Relaxed surfaces of TeMnAg2O6 (P-31c)

Miller indices refer to the conventional cell with roughly a = 5.1 Å, c = 11.1 Å. A slab's termination, or an adsorbate's site, needn't be the most stable one. Unless it was free, the lattice is the bulk crystal's, which may come from another functional.

A (0001) slab with H2O added as an adsorbate (Ag4H2Mn2O13Te2), relaxed in r2SCAN with the first 14 atoms held:
23
Lattice="5.1157 0 0 -2.5579 4.4304 0 0 0 24.8295" pbc="T T F"
Ag 2.558 1.477 6.299
O -0.543 1.492 7.267
O 1.537 3.215 7.267
O -0.995 4.154 7.267
Mn 0 2.954 8.329
Te 0 0 8.378
O 0.631 1.509 9.424
O -1.567 3.13 9.424
O 0.936 4.222 9.424
Ag 2.558 1.477 10.811
Ag 0 2.954 11.52
O 1.622 0.208 12.906
O 4.124 1.3 12.906
O 1.927 2.922 12.906
Mn 2.576 1.476 13.998
Te 2.559 4.419 13.952
O 3.544 0.244 15.042
O 3.145 2.934 15.043
O 1.013 1.23 15.081
Ag 0.051 2.854 16.244
H 1.491 0.619 16.7
O 1.808 0.202 17.533
H 2.579 0.727 17.774

A (0001) slab with H2O added as an adsorbate (Ag4H2Mn2O13Te2), relaxed in HSE06+D4 with the first 14 atoms held:
23
Lattice="5.1157 0 0 -2.5579 4.4304 0 0 0 24.8295" pbc="T T F"
Ag 2.558 1.477 6.299
O -0.543 1.492 7.267
O 1.537 3.215 7.267
O -0.995 4.154 7.267
Mn 0 2.954 8.329
Te 0 0 8.378
O 0.631 1.509 9.424
O -1.567 3.13 9.424
O 0.936 4.222 9.424
Ag 2.558 1.477 10.811
Ag 0 2.954 11.52
O 1.622 0.208 12.906
O 4.124 1.3 12.906
O 1.927 2.922 12.906
Te 2.56 4.42 13.93
Mn 2.577 1.476 13.981
O 3.553 0.248 15.007
O 1.013 1.223 15.044
O 3.137 2.936 15.007
Ag 0.038 2.864 16.221
H 1.489 0.651 16.665
O 1.781 0.249 17.511
H 2.538 0.773 17.783
